Relaxed structures from a DFT study of interstitial O in amorphous InGaZnO4 (cooled at 270 K/ps)

They can include metastable forms and reference structures, such as a clean host or a free molecule. Learned potentials proposed many of the starting structures, and made any amorphous part.

A periodic cell (Ga24In24O97Zn24, charge -1, net moment 1 μB), relaxed in HSE06:
169
Lattice="13.0094 0 0 0 13.0094 0 0 0 13.0094" pbc="T T T"
O 7.271 2.605 0.007
O 6.849 10.251 0.016
In 0.633 12.019 0.019
Ga 3.784 0.715 0.063
O 8.848 7.936 0.233
Ga 8.237 11.45 0.318
O 3.302 2.493 0.498
O 11.854 3.582 0.586
O 3.299 6.028 0.566
Zn 3.854 8.177 0.579
O 12.75 10.032 0.733
In 5.361 5.641 0.754
O 11.702 12.59 1.003
O 8.373 0.089 1.128
O 7.418 5.391 1.119
Zn 10.626 7.392 1.194
O 5.57 7.61 1.446
In 7.309 8.835 1.468
O 4.204 12.827 1.596
In 10.899 10.7 1.704
Ga 10.887 4.191 1.946
O 1.361 12.233 1.889
O 0.876 6.981 1.952
O 8.701 10.461 2.019
In 7.301 3.441 2.06
O 10.083 5.816 2.125
Zn 0.374 8.876 2.133
O 3.622 9.278 2.136
O 5.041 4.12 2.209
Zn 2.625 6.103 2.437
O 1.132 1.975 2.538
In 3.097 2.91 2.467
O 9.479 3.038 2.459
O 11.228 8.694 2.517
In 2.954 11.171 2.456
In 12.791 0.288 2.744
Zn 7.904 0.327 2.967
O 6.652 1.823 3.066
Zn 8.587 6.088 3.226
Ga 4.821 8.396 3.32
In 5.133 0.458 3.354
O 2.042 4.45 3.421
O 12.129 4.426 3.422
O 6.561 8.975 3.415
O 1.268 9.936 3.522
Zn 0.172 6.203 3.596
O 4.133 6.665 3.643
O 11.417 11.604 3.577
Ga 0.397 3.136 3.721
Zn 7.557 10.568 3.787
O 6.609 12.179 3.836
O 7.374 4.811 3.922
Zn 5.425 5.095 3.887
O 11.857 1.76 4.01
Ga 10.059 2.175 3.994
O 3.657 1.834 4.214
O 3.733 12.01 4.183
O 9.3 0.554 4.26
O 8.998 7.733 4.287
Ga 10.8 8.247 4.274
O 0.627 12.829 4.746
O 11.734 6.714 4.756
Ga 2.147 8.963 4.828
Zn 2.423 0.376 4.865
O 1.477 7.267 4.905
O 4.003 9.143 4.945
Ga 10.146 12.07 4.866
In 12.916 10.917 5.09
Zn 10.897 5.043 5.198
O 8.888 10.78 5.208
O 1.056 2.646 5.418
O 9.824 3.347 5.368
Zn 3.153 6.255 5.406
O 11.798 9.269 5.392
O 4.619 4.572 5.547
In 3.08 3.26 5.72
Zn 8.081 4.186 5.706
Zn 12.485 0.996 5.848
Ga 8.285 7.338 5.965
In 4.215 11.106 5.99
O 1.539 10.097 6.184
O 9.206 5.801 6.322
O 6.512 6.983 6.301
Zn 12.815 7.696 6.31
O 11.29 12.393 6.276
O 2.072 4.963 6.569
O 6.16 10.366 6.587
O 3.079 12.793 6.612
Ga 8.007 10.451 6.78
O 11.74 4.585 6.932
O 6.889 3.546 7.065
O 4.026 6.872 7.095
In 0.539 3.702 7.238
In 5.218 8.53 7.171
O 8.388 8.688 7.248
Zn 10.478 2.949 7.306
In 5.683 5.251 7.28
O 12.321 1.999 7.516
O 11.352 7.647 7.582
O 2.709 2.349 7.738
O 3.699 9.986 7.692
O 9.412 1.448 7.847
O 1.182 7.808 7.876
Zn 10.186 12.717 7.886
Ga 1.726 9.566 8.002
In 10.582 5.86 8.118
O 8.716 11.444 8.131
Ga 2.555 0.521 8.155
In 2.448 6.234 8.327
In 7.734 2.344 8.538
O 12.968 10.33 8.47
O 9.455 4.12 8.721
O 4.233 4.833 8.842
Zn 11.798 8.831 8.911
O 1.377 4.46 9.081
O 6.925 5.854 9.14
In 7.789 7.925 9.097
O 0.989 0.25 9.209
O 6.781 0.585 9.231
Ga 3.199 3.365 9.22
O 5.734 8.313 9.319
Zn 12.16 1.492 9.362
O 3.672 12.851 9.408
Zn 3.919 10.891 9.451
O 9.394 6.804 9.649
Ga 12.915 11.746 9.576
O 11.28 12.735 9.622
O 2.292 9.873 9.812
In 7.663 11.764 9.847
O 4.848 2.414 9.858
O 11.906 5.807 9.946
Ga 8.402 4.915 9.997
Ga 5.219 0.387 10.17
O 3.192 6.849 10.23
In 5.194 6.235 10.319
O 5.63 11.337 10.339
O 7.363 3.342 10.363
O 8.002 9.601 10.436
Ga 0.137 4.588 10.477
O 12.222 2.998 10.563
O 11.113 8.64 10.748
O 2.559 2.727 10.809
Ga 2.604 8.454 10.93
Zn 1.575 1.078 11.042
Ga 10.765 6.67 11.088
In 6.009 9.404 11.289
O 12.699 11.2 11.323
Ga 6.025 2.887 11.589
O 8.293 12.594 11.644
O 9.238 5.406 11.657
Zn 9.481 9.262 11.65
O 6.497 6.998 11.834
In 10.94 12.556 11.843
O 5.228 1.1 11.9
O 5.011 4.482 11.898
O 4.095 8.977 11.907
O 12.842 0.879 11.986
O 1.049 4.976 12.013
Zn 12.595 9.204 11.964
O 10.146 1.485 12.095
O 1.235 8.195 12.072
O 2.457 12.814 12.203
Ga 11.763 2.401 12.281
In 2.896 4.183 12.334
Ga 8.419 1.216 12.679
Ga 8.053 6.332 12.672
O 11.656 6.929 12.693
O 9.968 10.834 12.688
Zn 0.583 6.582 12.995

A periodic cell (Ga24In24O97Zn24, charge -2), relaxed in r2SCAN:
169
Lattice="13.0094 0 0 0 13.0094 0 0 0 13.0094" pbc="T T T"
Ga 3.811 0.713 0.011
O 7.23 2.606 0.014
O 6.847 10.236 0.046
O 8.861 7.938 0.252
Ga 8.232 11.44 0.338
O 3.297 2.493 0.444
O 11.879 3.595 0.609
O 3.294 6.026 0.556
Zn 3.8 8.125 0.604
In 5.375 5.641 0.709
O 12.769 10.052 0.737
O 11.677 12.612 0.987
O 8.339 0.092 1.129
O 7.439 5.408 1.147
Zn 10.637 7.409 1.216
O 5.553 7.603 1.482
In 7.315 8.817 1.51
O 4.193 12.823 1.566
In 10.905 10.708 1.711
O 1.348 12.266 1.877
Ga 10.891 4.194 1.958
O 0.878 6.986 1.954
In 7.284 3.43 2.052
O 10.094 5.827 2.133
Zn 0.386 8.883 2.127
O 3.589 9.253 2.148
O 8.695 10.467 2.057
O 5.041 4.122 2.189
In 3.091 2.909 2.426
Zn 2.615 6.085 2.432
In 2.93 11.167 2.432
O 1.118 1.987 2.535
O 9.473 3.039 2.45
O 11.246 8.706 2.528
In 12.767 0.306 2.741
Zn 7.89 0.308 2.971
O 6.655 1.818 3.099
Zn 8.572 6.076 3.204
In 5.115 0.455 3.337
Ga 4.809 8.38 3.325
O 2.035 4.444 3.419
O 12.132 4.446 3.434
O 6.546 8.975 3.459
O 1.258 9.954 3.523
Zn 0.158 6.227 3.601
O 11.411 11.623 3.584
Ga 0.405 3.152 3.738
O 4.102 6.653 3.655
Zn 7.55 10.565 3.815
O 7.361 4.814 3.926
Zn 5.415 5.102 3.87
O 6.591 12.169 3.855
O 11.842 1.779 4.018
Ga 10.037 2.179 3.997
O 3.645 1.834 4.193
O 8.982 7.752 4.247
O 3.71 12.008 4.168
O 9.279 0.553 4.264
Ga 10.789 8.264 4.284
O 0.611 12.849 4.75
Zn 2.405 0.393 4.842
O 11.72 6.729 4.762
Ga 2.141 8.972 4.828
O 1.452 7.28 4.91
Ga 10.139 12.079 4.882
O 4.003 9.135 4.961
In 12.908 10.939 5.121
Zn 10.878 5.051 5.178
O 8.894 10.772 5.215
O 1.05 2.616 5.437
O 9.807 3.358 5.364
Zn 3.131 6.251 5.414
O 11.791 9.283 5.404
O 4.629 4.568 5.529
In 3.09 3.245 5.738
Zn 8.075 4.194 5.714
Zn 12.473 1.023 5.859
Ga 8.264 7.34 5.928
In 4.215 11.118 5.99
O 1.548 10.108 6.19
O 9.195 5.815 6.301
O 6.489 6.987 6.269
Zn 12.833 7.704 6.315
O 11.277 12.416 6.296
O 2.067 4.958 6.529
O 6.17 10.368 6.594
O 3.053 12.799 6.59
Ga 8.023 10.443 6.799
O 11.738 4.605 6.883
O 6.883 3.548 7.054
O 4.003 6.86 7.106
In 5.195 8.528 7.163
O 8.386 8.668 7.233
Zn 10.424 2.965 7.33
In 0.527 3.708 7.258
In 5.679 5.254 7.271
O 12.269 2.008 7.526
O 11.354 7.701 7.568
O 3.7 10.003 7.71
O 9.312 1.475 7.821
O 2.799 2.345 7.759
O 1.192 7.811 7.882
Zn 10.132 12.773 7.894
Ga 1.739 9.568 8.016
Ga 2.547 0.517 8.148
In 10.624 5.896 8.108
O 8.787 11.374 8.163
In 2.422 6.171 8.354
O 12.976 10.352 8.461
In 7.568 2.287 8.564
O 9.552 4.17 8.706
O 4.23 4.829 8.833
Zn 11.809 8.854 8.922
O 1.232 4.544 9.04
In 7.786 7.886 9.082
O 0.98 0.272 9.198
O 6.816 0.409 9.152
Ga 3.601 3.156 9.25
O 6.961 5.795 9.161
O 5.72 8.25 9.321
Zn 12.142 1.534 9.381
O 3.691 12.854 9.391
Zn 3.932 10.89 9.492
Ga 12.893 11.775 9.565
O 11.258 12.774 9.614
O 5.222 2.39 9.685
O 9.411 6.821 9.665
O 2.296 9.869 9.835
In 7.66 11.664 9.872
Ga 8.482 4.878 10.006
O 11.91 5.887 9.962
Ga 5.236 0.492 10.091
In 5.2 6.213 10.308
O 3.175 6.809 10.27
O 7.581 3.271 10.447
O 5.628 11.234 10.364
Ga 0.103 4.619 10.471
O 8.005 9.539 10.464
O 12.159 3.039 10.572
O 2.566 2.769 10.713
O 11.123 8.681 10.751
Ga 2.6 8.431 10.94
Zn 1.583 1.144 11.02
Ga 10.762 6.712 11.104
In 5.998 9.349 11.324
O 12.665 11.216 11.312
Ga 6.05 2.866 11.483
O 8.355 12.578 11.641
O 9.289 5.412 11.686
Zn 9.483 9.241 11.677
O 5.028 4.468 11.839
In 10.879 12.562 11.826
O 5.269 1.06 11.882
O 6.488 6.973 11.88
O 4.077 8.94 11.945
O 12.851 0.914 11.967
O 1.012 4.968 12.03
Zn 12.597 9.217 11.976
O 10.134 1.512 12.131
O 1.232 8.198 12.097
O 2.453 12.837 12.158
Ga 11.756 2.421 12.293
In 2.889 4.191 12.252
Ga 8.393 1.232 12.673
Ga 8.08 6.325 12.684
O 11.665 6.98 12.711
O 9.963 10.805 12.717
Zn 0.578 6.577 13.002
In 0.624 12.065 13.001

A periodic cell (Ga24In24O97Zn24, charge -2), relaxed in HSE06:
169
Lattice="13.0094 0 0 0 13.0094 0 0 0 13.0094" pbc="T T T"
Ga 3.806 0.726 0.03
O 7.237 2.594 0
O 6.852 10.237 0.03
In 0.627 12.07 0.011
O 8.84 7.935 0.254
Ga 8.231 11.448 0.326
O 3.28 2.503 0.465
O 11.848 3.587 0.605
O 3.302 6.021 0.55
Zn 3.835 8.143 0.596
In 5.362 5.627 0.721
O 12.756 10.055 0.737
O 11.695 12.609 1.006
O 8.343 0.093 1.121
O 7.413 5.377 1.103
Zn 10.617 7.398 1.213
O 5.567 7.592 1.466
In 7.305 8.832 1.488
O 4.184 12.84 1.585
In 10.901 10.713 1.707
O 0.876 6.986 1.949
O 1.347 12.237 1.893
In 7.287 3.43 2.037
Ga 10.882 4.188 1.963
O 8.698 10.468 2.035
O 10.078 5.816 2.136
Zn 0.374 8.881 2.123
O 3.62 9.279 2.135
O 5.029 4.118 2.192
In 3.078 2.909 2.442
Zn 2.62 6.089 2.423
In 2.946 11.174 2.445
O 9.47 3.038 2.467
O 11.228 8.709 2.519
O 1.12 1.971 2.554
In 12.778 0.295 2.755
Zn 7.889 0.328 2.962
O 6.642 1.827 3.073
Zn 8.589 6.081 3.247
In 5.117 0.464 3.343
Ga 4.812 8.386 3.32
O 2.018 4.447 3.395
O 12.126 4.427 3.437
O 6.547 8.982 3.427
O 1.267 9.938 3.521
Zn 0.17 6.205 3.596
O 4.113 6.658 3.646
O 11.409 11.615 3.586
Ga 0.402 3.139 3.745
Zn 7.548 10.574 3.799
O 6.59 12.181 3.831
O 7.364 4.808 3.916
Zn 5.413 5.084 3.873
O 11.847 1.766 4.021
Ga 10.045 2.175 4.005
O 3.644 1.838 4.201
O 3.72 12.009 4.178
O 9.289 0.55 4.25
O 8.989 7.752 4.277
Ga 10.796 8.261 4.276
O 11.729 6.731 4.745
Ga 2.144 8.961 4.829
O 0.609 12.835 4.763
Zn 2.409 0.382 4.862
O 1.466 7.27 4.901
O 3.998 9.14 4.945
Ga 10.137 12.076 4.882
In 12.922 10.919 5.085
Zn 10.889 5.054 5.193
O 8.876 10.788 5.22
O 1.062 2.623 5.442
O 9.814 3.347 5.374
Zn 3.141 6.245 5.412
O 11.791 9.287 5.391
O 4.63 4.556 5.537
Zn 8.08 4.189 5.712
In 3.099 3.234 5.76
Zn 12.457 1.008 5.867
Ga 8.276 7.34 5.957
In 4.215 11.102 5.988
O 1.534 10.089 6.186
O 9.204 5.812 6.297
O 6.504 6.983 6.303
Zn 12.832 7.704 6.31
O 11.249 12.428 6.302
O 2.081 4.943 6.534
O 6.16 10.354 6.586
O 3.062 12.78 6.605
Ga 8.01 10.444 6.799
O 11.75 4.628 6.893
O 6.889 3.557 7.069
O 4.013 6.856 7.103
In 0.521 3.722 7.245
In 5.2 8.52 7.181
O 8.379 8.675 7.25
Zn 10.412 2.975 7.343
In 5.679 5.253 7.273
O 12.268 2.028 7.522
O 11.362 7.701 7.572
O 3.699 9.99 7.694
O 2.833 2.333 7.763
O 9.301 1.487 7.858
O 1.209 7.797 7.866
Zn 10.112 12.777 7.906
Ga 1.737 9.554 8.011
In 10.639 5.905 8.121
Ga 2.561 0.513 8.154
O 8.748 11.391 8.165
In 2.432 6.167 8.345
O 12.984 10.349 8.482
In 7.546 2.276 8.566
O 9.569 4.196 8.712
O 4.24 4.829 8.833
Zn 11.79 8.867 8.923
O 1.229 4.548 9.026
In 7.789 7.888 9.095
O 0.988 0.275 9.198
O 6.79 0.413 9.159
O 6.962 5.803 9.171
Ga 3.601 3.164 9.257
O 5.733 8.25 9.31
Zn 12.144 1.533 9.372
O 3.69 12.851 9.405
Zn 3.934 10.886 9.476
Ga 12.903 11.78 9.571
O 11.269 12.769 9.621
O 5.213 2.396 9.703
O 9.421 6.842 9.655
O 2.307 9.854 9.819
In 7.638 11.671 9.875
Ga 8.476 4.878 9.996
O 11.907 5.877 9.974
Ga 5.222 0.508 10.104
O 3.191 6.818 10.244
In 5.203 6.218 10.305
O 7.573 3.274 10.429
O 5.628 11.213 10.354
Ga 0.112 4.616 10.466
O 8.001 9.543 10.461
O 12.178 3.031 10.577
O 2.564 2.78 10.717
O 11.121 8.685 10.759
Ga 2.606 8.427 10.931
Zn 1.581 1.147 11.03
Ga 10.757 6.711 11.102
In 6.002 9.347 11.315
O 12.688 11.232 11.322
Ga 6.053 2.875 11.485
O 8.315 12.577 11.639
O 9.264 5.435 11.666
Zn 9.481 9.26 11.672
O 5.023 4.471 11.845
In 10.915 12.565 11.836
O 5.25 1.07 11.89
O 6.483 6.995 11.853
O 4.084 8.938 11.927
O 12.845 0.912 11.98
O 1.026 4.97 12.019
Zn 12.605 9.227 11.973
O 10.137 1.487 12.124
O 1.231 8.195 12.074
O 2.442 12.855 12.189
Ga 11.748 2.418 12.288
In 2.89 4.185 12.263
Ga 8.393 1.218 12.662
Ga 8.054 6.333 12.67
O 11.652 6.976 12.709
O 9.968 10.834 12.706
Zn 0.571 6.58 12.989
